Relaxed structures: amorphous Si34Nb33Ta28Pb5 oxide

A learned potential made each cell by melting and quenching, and DFT then relaxed it at 0 K.

A cell of the glass, with its volume free (Nb10O67Pb2Si10Ta8), relaxed in r2SCAN+rVV10:
97
Lattice="11.2746 0 0 0 11.2746 0 0 0 11.2746" pbc="T T T"
O 0.218 3.937 0.031
Si 1.702 11.021 0.076
O 9.664 9.014 0.186
Nb 9.695 10.883 0.466
O 8.138 4.683 0.59
O 0.43 10.316 0.787
O 4.065 6.831 0.904
Nb 0.046 8.158 0.914
O 3.104 10.93 0.874
O 7.979 0.179 0.954
O 6.431 8.702 1.106
O 10.482 1.345 1.179
O 11.006 6.299 1.21
Si 0.143 4.753 1.447
O 1.707 8.416 1.812
O 6.642 2.633 1.994
O 3.839 1.864 2.074
Nb 8.178 3.839 2.081
Si 3.849 0.253 2.181
O 1.548 4.644 2.209
O 5.443 11.186 2.223
O 10.269 3.888 2.263
O 4.202 4.641 2.445
Si 4.15 6.262 2.422
O 4.326 8.812 2.536
Nb 7.08 0.87 2.607
O 10.473 8.674 2.602
O 1.287 2.059 2.674
Ta 2.826 3.274 2.823
O 8.776 2.001 3.002
Ta 6.289 8.474 2.952
O 5.589 6.696 3.112
Ta 10.754 1.98 3.179
Ta 2.695 8.943 3.388
O 8.172 10.603 3.42
O 2.971 10.861 3.413
O 8.006 5.096 3.48
O 2.995 6.778 3.485
O 7.869 7.701 3.693
O 10.569 0.27 3.995
Si 10.727 8.191 4.115
Si 8.545 6.373 4.312
O 10.149 6.673 4.299
O 6.49 1.16 4.453
O 1.041 8.223 4.48
O 5.883 9.46 4.543
O 3.273 3.225 4.569
Si 9.304 10.672 4.588
O 11.064 3.059 4.696
Pb 5.29 4.234 5.04
O 9.891 9.228 5.07
O 3.448 8.615 5.211
O 1.289 5.287 5.253
Nb 2.462 6.74 5.558
Si 0.441 4.012 5.835
O 8.156 6.053 5.846
O 8.708 0.117 5.94
O 7.822 3.027 5.859
O 3.954 5.891 6.034
Nb 7.166 1.452 6.213
Ta 5.087 9.429 6.26
O 1.459 3.099 6.686
O 10.496 4.621 6.679
O 6.079 10.855 6.893
O 5.44 2.405 6.974
O 5.729 7.92 7.115
O 1.748 7.375 7.232
Ta 9.006 5.54 7.484
O 3.602 9.867 7.452
O 10.958 9.481 8.039
O 2.302 0.898 8.054
Si 1.802 2.429 8.107
O 7.967 1.423 8.189
Pb 8.767 10.406 8.195
O 7.666 6.593 8.308
O 10.326 6.726 8.265
O 8.426 4.028 8.398
O 5.328 4.856 8.363
Nb 0.432 7.942 8.508
Ta 5.761 6.656 8.597
Nb 4.942 2.909 8.672
O 3.049 3.277 8.774
O 0.381 2.544 8.914
Nb 3.515 10.907 8.963
Si 8.006 2.7 9.225
O 4.598 1.127 9.345
O 4.178 7.312 9.455
O 6.497 2.906 9.801
O 2.029 10.243 9.952
O 10.059 0.226 10.068
O 4.692 9.786 10.181
O 6.458 7.262 10.31
O 9.116 2.563 10.38
O 0.726 7.868 10.368
Ta 10.994 2.248 10.651
O 1.378 1.279 10.993
Nb 4.994 8.146 11.062

A cell of the glass, with its volume free (Nb10O68PbSi11Ta8), relaxed in r2SCAN+rVV10:
98
Lattice="11.2483 0 0 0 11.2483 0 0 0 11.2483" pbc="T T T"
O 3.553 2.344 0.025
O 10.206 4.744 0.041
O 6.502 6.093 0.142
O 9.188 9.493 0.141
Ta 8.308 5.414 0.337
O 0.34 7.523 0.387
O 1.643 3.975 0.634
Si 3.29 3.77 0.656
O 8.782 1.102 0.829
O 11.184 1.968 0.8
Nb 2.146 7.585 0.801
O 4.349 7.804 0.886
O 7.927 3.57 0.968
O 4.435 0.191 1.105
Nb 10.739 9.169 1.086
O 6.972 10.368 1.095
Si 10.156 1.103 1.717
O 2.283 6.126 1.841
O 10.725 10.847 1.974
O 8.634 6.04 2.092
O 1.64 8.989 2.139
O 3.542 3.816 2.267
Nb 5.862 0.038 2.357
O 6.399 1.649 2.511
Ta 1.427 4.45 2.601
O 10.2 8.026 2.555
O 11.062 5.388 2.73
Si 9.883 6.5 3.034
O 1.228 2.577 3.069
O 9.879 1.647 3.198
O 2.198 11.1 3.458
Si 1.983 9.506 3.647
Si 1.775 1.328 4.007
O 2.334 4.926 4.164
O 3.305 8.692 4.218
O 5.703 10.757 4.21
O 3.246 1.889 4.446
Nb 3.839 3.705 4.427
O 5.65 4.151 4.477
O 9.683 6.39 4.624
O 0.798 9.2 4.722
O 8.083 2.3 4.82
O 0.553 1.085 5.046
Ta 10.018 1.877 5.104
O 10.394 3.65 5.347
Ta 6.86 3.253 5.749
Si 3.765 8.28 5.738
O 5.592 1.789 5.869
O 8.085 4.847 6.069
O 4.391 6.818 6.1
Nb 5.546 11.141 6.075
O 3.474 3.929 6.174
Nb 10.224 5.419 6.231
O 4.894 9.286 6.304
O 0.803 4.972 6.603
Ta 0.45 8.886 6.582
O 9.441 1.087 6.739
O 2.442 8.428 6.688
O 10.159 9.954 6.668
O 10.917 7.259 6.778
O 3.834 0.203 7.021
O 7.106 10.897 7.041
O 1.718 2.205 7.159
O 5.764 4.996 7.447
O 7.3 2.976 7.609
Si 4.604 6.107 7.57
Ta 2.089 4.07 7.651
Nb 8.942 10.828 7.915
O 9.631 5.111 7.985
Ta 7.683 4.852 8.064
O 3.159 5.59 8.087
Nb 2.973 1.328 8.29
O 1.043 9.702 8.313
O 7.438 6.755 8.356
O 8.836 8.974 8.548
O 3.617 2.971 8.66
Pb 3.492 9.167 8.787
O 4.953 7.127 8.861
O 10.327 11.22 9.142
O 0.99 3.851 9.236
Si 8.063 7.826 9.377
O 1.533 0.774 9.483
Si 0.561 10.727 9.517
O 4.196 0.354 9.678
O 7.827 0.009 9.804
O 9.627 2.488 9.892
O 7.737 4.215 9.894
O 2.769 7.358 10.298
O 6.971 8.733 10.256
O 8.866 6.888 10.456
Nb 11.129 3.309 10.655
Nb 4.809 6.658 10.806
O 6.077 1.789 10.875
Ta 7.911 2.286 10.861
O 0.686 9.955 10.922
Si 7.702 10.07 10.924
Si 4.585 1.137 11.02
O 4.048 4.957 11.1

A cell of the glass, with its volume free (Nb10O71PbSi10Ta10), relaxed in r2SCAN+rVV10:
102
Lattice="11.5001 0 0 0 11.5001 0 0 0 11.5001" pbc="T T T"
Nb 5.71 0.092 0.346
Si 3.127 9.287 0.319
O 4.484 10.165 0.361
Ta 10.401 7.77 0.513
Ta 10.17 2.713 0.633
Nb 6.883 6.704 0.685
O 1.905 4.972 0.944
O 8.964 6.797 1.1
O 4.511 1.119 1.428
O 6.225 7.988 1.587
O 6.961 11.29 1.644
O 11.46 1.855 1.685
O 9.021 3.614 1.712
O 2.294 9.342 1.691
O 6.929 5.239 1.999
O 11.355 8.441 1.957
O 3.785 3.459 2.686
Nb 2.468 4.746 2.727
Si 0.991 9.376 2.674
O 3.268 6.483 2.896
O 0.408 10.799 3.044
Si 0.68 2.142 3.116
O 9.113 0.993 3.201
O 0.917 3.744 3.199
O 2.107 1.43 3.308
Ta 4.157 1.54 3.26
Ta 8.155 4.583 3.308
Ta 7.615 11.394 3.493
O 5.95 1.145 3.637
O 9.91 5.165 3.657
O 0.83 6.335 3.687
O 8.75 9.807 3.658
O 3.697 11.216 3.971
O 1.429 8.724 4.137
O 6.278 9.988 4.105
O 8.086 3.017 4.258
O 11.276 1.752 4.42
Si 10.88 6.216 4.403
O 9.957 7.544 4.424
O 3.937 8.435 4.363
Ta 2.534 7.161 4.523
O 2.749 5.056 4.846
O 7.216 5.499 4.782
Si 9.171 8.865 4.897
Ta 4.731 10.016 4.973
Pb 1.2 11.29 5.026
Nb 9.39 1.662 5.082
O 3.968 2.444 5.134
O 7.942 0.48 5.352
O 7.84 8.578 5.8
O 11.231 5.729 5.922
O 10.251 9.618 5.859
Ta 3.511 3.875 6.165
O 9.626 3.205 6.342
O 5.003 5.034 6.295
Si 6.601 5.315 6.267
O 2.911 7.192 6.468
O 4.849 11.258 6.454
O 10.216 0.611 6.56
O 5.199 8.533 6.569
O 1.718 3.729 6.929
Si 6.809 8.205 6.974
O 7.214 4.043 7.052
O 6.88 6.616 7.19
O 2.479 0.747 7.535
Nb 11.337 4.612 7.451
Si 3.823 8.094 7.477
Si 8.673 3.671 7.591
Nb 10.244 10.464 7.566
O 3.036 9.463 7.787
Nb 4.666 0.979 7.857
O 3.922 2.802 7.871
O 9.563 4.908 8.152
O 0.484 10.317 8.167
O 6.443 1.117 8.277
O 11.42 2.782 8.29
O 6.95 9.104 8.28
O 9.524 8.864 8.358
Nb 1.686 2.32 8.586
O 0.62 5.559 8.743
O 8.509 2.595 8.77
O 4.384 7.419 8.827
O 8.973 11.227 8.901
Ta 2.185 10.812 8.97
O 4.097 0.079 9.391
Nb 7.836 1.119 9.723
Ta 8.208 9.281 9.742
O 1.307 0.845 9.753
O 2.034 3.423 10.013
O 2.89 5.795 10.091
Si 4.146 6.779 10.323
O 7.125 10.75 10.507
O 7.593 7.764 10.583
O 2.205 9.838 10.588
Nb 1.235 5.109 10.677
O 6.378 1.616 10.874
O 5.471 6.109 10.946
O 9.788 9.202 11.016
O 9.159 1.511 11.117
O 11.105 3.947 11.12
O 0.123 6.69 11.096
O 3.579 7.81 11.426

A cell of the glass, with its volume free (Nb10O67Pb2Si10Ta8), relaxed in r2SCAN+rVV10:
97
Lattice="11.5854 0 0 0 11.5854 0 0 0 11.5854" pbc="T T T"
O 11.043 6.386 0.022
Si 10.197 10.609 0.371
O 3.588 3.279 0.473
O 11.381 0.147 0.554
O 6.916 7.152 0.7
O 10.759 9.19 0.846
O 2.01 1.48 0.876
O 4.169 6.273 1.107
Nb 0.935 6.394 1.176
O 1.536 4.714 1.308
O 4.499 8.707 1.437
O 9.025 11.188 1.449
Si 5.224 10.161 1.484
Ta 0.528 1.059 2.096
Pb 8.561 6.113 2.117
Si 3.707 7.475 2.144
O 4.334 11.331 2.079
O 10.303 2.005 2.224
O 2.115 7.654 2.156
Nb 2.801 3.321 2.262
O 6.594 10.007 2.316
O 11.362 6.465 2.832
O 8.585 8.308 2.81
Nb 9.091 0.805 2.881
O 7.502 1.817 2.912
O 1.125 2.718 2.913
Pb 10.856 8.96 3.018
O 6.8 4.69 3.225
O 1.774 0.11 3.299
O 3.773 2.075 3.303
O 10.999 11.464 3.345
O 3.377 4.713 3.381
Si 7.534 9.327 3.428
O 4.234 7.153 3.661
Nb 3.988 0.231 3.941
O 3.869 9.692 4.089
O 8.376 10.582 4.143
Nb 7.118 3.24 4.19
O 9.269 6.174 4.441
O 6.659 8.664 4.632
O 5.559 0.318 4.661
Nb 11.018 6.134 4.708
O 8.769 3.541 4.89
O 9.227 1.101 4.976
Ta 3.328 5.781 4.987
Nb 0.837 11.312 5.015
O 11.191 4.306 5.077
O 1.604 6.233 5.084
O 0.945 9.477 5.103
Nb 4.854 8.634 5.182
O 0.095 1.443 5.527
O 5.87 3.081 5.622
Si 9.02 11.172 5.582
O 2.789 11.534 5.633
O 10.48 10.486 5.747
Ta 10.392 2.764 5.886
O 4.323 7.04 6.079
O 10.961 7.54 6.08
O 3.676 4.35 6.214
O 4.609 9.718 6.718
Si 4.892 3.491 6.851
O 8.136 11.085 6.894
Ta 11.547 9.072 7.004
O 2.055 8.61 7.158
O 0.969 10.898 7.238
O 9.186 2.513 7.325
O 0.056 3.293 7.347
Nb 2.812 10.222 7.347
O 4.319 2.204 7.686
O 5.783 4.362 7.906
O 10.007 9.678 8.055
O 0.18 8.094 8.702
Ta 8.611 10.674 8.799
Si 8.94 2.43 8.935
O 5.478 0.192 8.973
O 1.495 5.331 9.019
Ta 0.199 3.789 9.112
O 7.064 9.638 9.095
O 3.432 10.149 9.135
O 8.34 0.949 9.182
Si 4.719 1.596 9.155
O 7.944 3.645 9.351
Si 6.376 4.002 9.376
O 10.649 5.268 9.393
O 10.348 2.611 9.696
Ta 5.278 9.995 9.724
Nb 0.437 6.648 9.831
O 5.632 2.679 9.922
O 3.437 1.35 10.117
O 5.05 8.102 10.154
O 1.446 2.963 10.328
O 6.034 5.231 10.371
O 9.477 10.556 10.517
O 1.791 7.048 11.112
Si 2.629 2.275 11.171
Ta 5.463 6.718 11.368
O 5.519 10.502 11.491

A cell of the glass, with its volume free (Nb10O67Pb2Si10Ta8), relaxed in r2SCAN+rVV10:
97
Lattice="11.3757 0 0 0 11.3757 0 0 0 11.3757" pbc="T T T"
O 0.203 5.986 0.015
Si 10.026 5.677 0.345
Ta 0.608 9.782 0.353
O 5.623 5.741 0.455
O 2.526 10.023 0.507
Si 3.528 11.265 0.528
O 6.356 8.487 0.697
Si 10.548 2.757 0.845
Nb 4.353 4.431 0.797
O 2.729 5.355 0.783
O 6.778 1.115 0.951
O 9.174 1.834 1.048
O 9.998 4.25 1.108
O 4.943 10.692 1.077
Ta 6.791 10.335 1.213
O 9.4 6.774 1.363
O 2.935 1.049 1.513
O 0.047 8.466 1.686
O 0.3 2.358 1.918
O 8.548 9.447 1.873
O 0.449 11.014 1.936
O 4.641 3.738 2.391
Nb 9.751 8.277 2.528
Nb 1.424 0.957 2.775
Nb 8.082 1.431 2.759
O 7.061 11.145 2.953
O 7.03 2.728 3.289
Pb 4.791 1.748 3.539
O 3.628 6.957 3.517
O 2.491 2.522 3.69
O 2.5 11.174 3.91
O 8.867 7.266 4.04
O 4.467 9.654 3.989
O 9.209 1.24 4.14
O 1.61 4.88 4.146
O 10.578 9.361 4.054
O 6.058 7.528 4.337
Si 4.539 8.069 4.3
O 0.448 1.433 4.546
O 0.947 7.467 4.552
Nb 1.234 3.153 4.943
Nb 2.44 6.32 4.956
Si 0.187 8.738 5.185
Nb 7.605 6.914 5.322
O 6.979 5.142 5.358
Ta 3.175 10.243 5.423
O 5.207 2.709 5.648
O 10.845 3.727 5.719
O 3.533 8.164 5.66
Pb 10.262 0.232 5.802
O 4.067 5.395 5.85
O 1.342 9.734 5.77
Nb 5.518 4.331 6.292
O 2.931 0.497 6.445
O 2.24 2.996 6.511
O 10.585 8.484 6.453
O 6.919 8.252 6.608
O 1.614 6.014 6.678
O 4.838 10.284 6.685
O 8.83 6.589 6.844
Si 10.412 3.538 7.27
Si 2.714 1.725 7.441
O 10.426 1.952 7.615
Si 9.901 7.562 7.583
Nb 6.186 9.545 7.691
O 8.994 4.129 7.828
O 6.253 4.333 8.046
Si 0.875 5.691 8.053
O 7.609 10.647 8.118
O 0.218 4.227 8.161
O 4.001 2.168 8.318
O 11.072 6.758 8.342
O 1.536 1.427 8.496
O 10.599 10.847 8.511
O 9.108 8.467 8.667
Ta 7.831 4.834 9.171
O 2.005 5.777 9.224
O 5.608 8.788 9.298
Ta 11.255 1.176 9.362
Ta 9.123 10.193 9.477
O 6.129 1.381 9.623
O 6.801 6.42 9.553
O 9.19 0.92 9.834
Si 4.564 1.82 9.798
O 9.197 5.568 10.319
O 3.775 0.561 10.437
O 7.624 3.428 10.413
O 1.211 8.316 10.595
O 0.61 0.052 10.658
Nb 7.649 1.544 10.736
O 11.033 2.589 10.666
O 3.781 7.329 10.728
Ta 5.642 7.403 10.724
O 4.457 3.115 10.776
Ta 1.922 6.613 10.875
O 7.638 10.678 10.883
O 10.155 9.676 10.953

A cell of the glass, with its volume free (Nb10O68PbSi11Ta8), relaxed in r2SCAN+rVV10:
98
Lattice="11.5531 0 0 0 11.5531 0 0 0 11.5531" pbc="T T T"
O 9.425 9.492 0.025
O 0.504 9.114 0.113
Si 4.708 5.738 0.22
O 11.032 6.543 0.163
O 3.324 9.047 0.226
O 5.718 2.086 0.608
Pb 2.005 3.441 0.627
Si 9.244 10.936 0.737
O 5.083 7.208 0.786
O 7.742 11.538 0.828
Si 7.429 4.978 0.909
O 3.614 4.925 1.033
Nb 10.482 8.12 0.993
O 3.09 1.573 1.309
Ta 5.105 9.087 1.287
O 4.93 11.012 1.518
O 7.885 3.608 1.61
Nb 7.447 1.773 1.661
O 9.057 7.531 1.948
O 6.938 5.956 2.081
O 9.848 10.662 2.243
O 6.737 8.793 2.259
Nb 4.393 1.032 2.429
O 11.466 8.258 2.63
O 9.007 1.494 2.72
O 1.133 3.149 2.742
O 6.25 1.524 3.02
O 4.171 8.925 2.96
Ta 7.542 7.336 3.211
Si 9.587 0.186 3.457
O 3.693 2.507 3.784
O 3.794 11.419 3.833
O 1.908 9.645 4.015
O 8.734 5.914 4.054
Si 3.493 9.858 4.098
O 10.886 0.557 4.266
Ta 1.966 2.803 4.299
Ta 0.487 8.431 4.379
O 1.818 7.048 4.54
O 8.435 11.193 4.482
O 6.262 6.889 4.63
O 8.51 8.521 4.56
O 1.358 1.262 5.21
O 1.767 4.415 5.324
Si 8.053 9.857 5.308
O 11.336 9.943 5.32
O 10.947 7.124 5.407
O 3.89 5.87 5.51
Si 0.244 0.037 5.568
Si 2.259 5.929 5.608
O 3.928 9.46 5.633
O 6.458 9.869 5.591
Ta 9.399 6.141 5.732
Nb 5.574 6.164 6.245
O 7.965 1.966 6.407
O 9.798 4.456 6.388
O 7.301 5.15 6.463
Si 5.249 9.376 6.535
O 10.699 0.502 6.843
O 8.707 10.17 6.792
O 1.329 11.087 6.877
O 1.708 6.457 7.05
O 8.763 7.409 7.083
O 5.475 7.84 7.065
Nb 8.838 0.641 7.282
Nb 8.194 3.775 7.523
O 4.964 5.153 7.809
O 5.222 10.23 7.937
O 9.379 2.219 8.437
Nb 9.15 8.633 8.417
Nb 0.478 11.15 8.5
Si 1.5 6.059 8.608
O 10.718 9.813 8.624
O 6.835 3.23 8.658
O 7.99 0.035 8.879
O 2.497 4.81 8.864
O 8.916 4.853 8.881
O 0.03 5.585 9.044
Si 4.096 4.849 9.122
O 7.509 9.058 9.073
O 11.475 1.129 9.401
Ta 6.32 10.573 9.445
O 1.86 7.389 9.503
O 1.912 10.46 9.542
O 9.654 7.375 9.647
O 5.621 0.805 9.753
O 4.431 3.398 9.806
O 4.34 6.019 10.203
Ta 9.876 2.008 10.305
Nb 6.013 2.507 10.347
Ta 10.078 5.534 10.277
Nb 1.959 8.916 10.636
O 8.026 2.267 10.84
O 10.577 3.636 10.814
O 5.789 9.731 10.967
O 10.094 0.572 11.546
O 6.091 4.754 11.538
O 8.601 5.519 11.509
